Relaxed surfaces of Cu3Te2BaAu (P21/m)

Miller indices refer to the conventional cell with roughly a = 4.3 Å, b = 4.2 Å, c = 17.4 Å, beta = 91.3°. A slab's termination, or an adsorbate's site, needn't be the most stable one. Unless it was free, the lattice is the bulk crystal's, which may come from another functional.

A (001) slab (4 Au, 4 Ba, 12 Cu and 8 Te atoms), relaxed in r2SCAN with the first 14 atoms held:
28
Lattice="6.0227 0 0 0.0174 6.0227 0 0 0 33.2484" pbc="T T F"
Au 4.643 0.126 12.993
Au 1.641 3.137 12.993
Au 1.637 0.131 13.178
Au 4.657 3.142 13.178
Cu 0.128 1.629 14.721
Cu 3.147 1.637 14.716
Cu 0.145 4.648 14.716
Cu 3.148 4.641 14.721
Te 4.642 0.124 16.335
Te 1.639 3.136 16.335
Ba 1.628 0.122 18.271
Ba 4.648 3.134 18.271
Te 4.629 0.111 20.238
Te 1.626 3.123 20.238
Ba 4.648 0.131 8.596
Te 1.637 0.133 9.841
Te 4.659 3.142 9.841
Cu 0.148 1.649 11.448
Cu 3.13 1.656 11.443
Cu 0.164 4.631 11.443
Cu 3.132 4.624 11.445
Cu 2.899 1.349 21.795
Cu 0.13 1.631 21.763
Cu 5.879 4.4 21.795
Cu 3.258 4.75 21.954
Te 4.447 2.885 23.374
Te 1.396 5.944 23.374
Ba 1.458 2.955 24.618

A (001) slab (2 Au, 2 Ba, 6 Cu and 4 Te atoms), relaxed in r2SCAN with the first 5 atoms held:
14
Lattice="4.2526 0 0 0 4.2648 0 0 0 31.3122" pbc="T T F"
Cu 3.189 1.241 12.785
Cu 1.063 3.384 12.78
Te 3.189 3.375 14.399
Ba 1.063 1.239 16.335
Te 3.189 3.356 18.302
Te 1.063 1.254 7.982
Cu 3.189 1.244 9.448
Cu 1.063 3.386 9.444
Au 3.189 3.377 11.08
Au 1.063 1.251 11.161
Cu 3.189 1.26 19.85
Cu 1.063 2.996 19.827
Te 1.063 0.94 21.461
Ba 3.189 3.082 22.962

A (103) slab (8 Au, 8 Ba, 24 Cu and 16 Te atoms), relaxed in r2SCAN with the first 24 atoms held:
56
Lattice="4.2526 0 0 0 21.8537 0 0 0 29.6762" pbc="T T F"
Au 3.189 9.073 12.225
Cu 3.189 20.046 12.469
Ba 3.189 15.714 12.574
Cu 3.189 11.585 13.002
Te 1.063 18.578 13.105
Te 3.189 0.708 13.166
Cu 1.063 7.701 13.269
Ba 1.063 3.572 13.697
Cu 1.063 21.093 13.802
Au 1.063 10.213 14.046
Te 3.189 6.403 14.236
Cu 1.063 12.879 14.71
Cu 3.189 8.975 14.966
Te 1.063 15.451 15.44
Au 3.189 11.641 15.631
Cu 3.189 0.76 15.874
Ba 3.189 18.282 15.979
Cu 3.189 14.152 16.407
Te 1.063 21.146 16.51
Te 3.189 3.276 16.572
Cu 1.063 10.269 16.674
Ba 1.063 6.14 17.102
Cu 1.063 1.808 17.207
Au 1.063 12.781 17.451
Cu 1.063 7.861 8.26
Te 1.063 10.438 8.424
Au 3.189 6.645 9.027
Ba 3.189 12.945 9.35
Te 1.063 15.99 9.533
Cu 3.189 9.246 9.556
Cu 3.189 17.419 9.551
Te 3.189 19.996 9.657
Cu 1.063 5.249 10.022
Ba 1.063 0.681 10.434
Cu 1.063 18.599 10.387
Te 3.189 3.777 10.6
Au 1.063 7.716 10.77
Cu 1.063 10.34 11.134
Cu 3.189 6.303 11.63
Te 1.063 12.88 12.068
Te 3.189 8.973 17.608
Cu 1.063 15.551 18.046
Cu 3.189 11.514 18.542
Au 3.189 14.138 18.906
Te 1.063 18.077 19.076
Ba 3.189 21.173 19.242
Cu 3.189 3.254 19.289
Cu 3.189 16.605 19.654
Te 1.063 1.858 20.02
Cu 1.063 4.435 20.125
Te 3.189 5.863 20.144
Cu 1.063 12.608 20.12
Ba 1.063 8.908 20.326
Au 1.063 15.208 20.649
Te 3.189 11.416 21.253
Cu 3.189 13.993 21.416
